Relaxed crystal structures

Mg4GeSi (P4/mmm), relaxed in r2SCAN:
{"group": "P4/mmm", "cell": {"a": 4.491, "c": 6.351}, "sites": [["Ge", "1a", 0, 0, 0], ["Si", "1d", 0.5, 0.5, 0.5], ["Mg", "4i", 0, 0.5, 0.2507]]}

LiMg2Ge (Fm-3m), relaxed in r2SCAN:
{"group": "Fm-3m", "cell": {"a": 6.678}, "sites": [["Ge", "4a", 0, 0, 0], ["Li", "4b", 0.5, 0.5, 0.5], ["Mg", "8c", 0.25, 0.25, 0.25]]}

Li4Mg4Ge3 (P-3m1), relaxed in r2SCAN:
{"group": "P-3m1", "cell": {"a": 4.51, "c": 11.086}, "sites": [["Ge", "1a", 0, 0, 0], ["Ge", "2d", "1/3", "2/3", 0.3315], ["Li", "2d", "1/3", "2/3", 0.0911], ["Li", "2d", "1/3", "2/3", 0.8741], ["Mg", "2c", 0, 0, 0.2477], ["Mg", "2d", "1/3", "2/3", 0.5804]]}

LiMg2AlGe2 (P-4m2), relaxed in r2SCAN:
{"group": "P-4m2", "cell": {"a": 4.362, "c": 6.189}, "sites": [["Al", "1a", 0, 0, 0], ["Li", "1b", 0.5, 0.5, 0], ["Mg", "1c", 0.5, 0.5, 0.5], ["Mg", "1d", 0, 0, 0.5], ["Ge", "2g", 0, 0.5, 0.2374]]}

BaMg4GeSi2 (P4/mmm), relaxed in r2SCAN:
{"group": "P4/mmm", "cell": {"a": 4.616, "c": 8.619}, "sites": [["Ba", "1a", 0, 0, 0], ["Si", "2h", 0.5, 0.5, 0.1423], ["Mg", "4i", 0, 0.5, 0.3166], ["Ge", "1b", 0, 0, 0.5]]}

KMg4Ge2Sb (P4/mmm), relaxed in r2SCAN:
{"group": "P4/mmm", "cell": {"a": 4.736, "c": 8.871}, "sites": [["K", "1a", 0, 0, 0], ["Ge", "2h", 0.5, 0.5, 0.1457], ["Mg", "4i", 0, 0.5, 0.2923], ["Sb", "1b", 0, 0, 0.5]]}

Li2Mg5Ge3 (P3m1), relaxed in r2SCAN:
{"group": "P3m1", "cell": {"a": 4.503, "c": 11.101}, "sites": [["Ge", "1a", 0, 0, 0], ["Li", "1b", "1/3", "2/3", 0.0576], ["Li", "1c", "2/3", "1/3", 0.1453], ["Mg", "1a", 0, 0, 0.2455], ["Ge", "1b", "1/3", "2/3", 0.3249], ["Mg", "1c", "2/3", "1/3", 0.4182], ["Mg", "1b", "1/3", "2/3", 0.58], ["Ge", "1c", "2/3", "1/3", 0.6618], ["Mg", "1a", 0, 0, 0.7501], ["Mg", "1c", "2/3", "1/3", 0.9073]]}
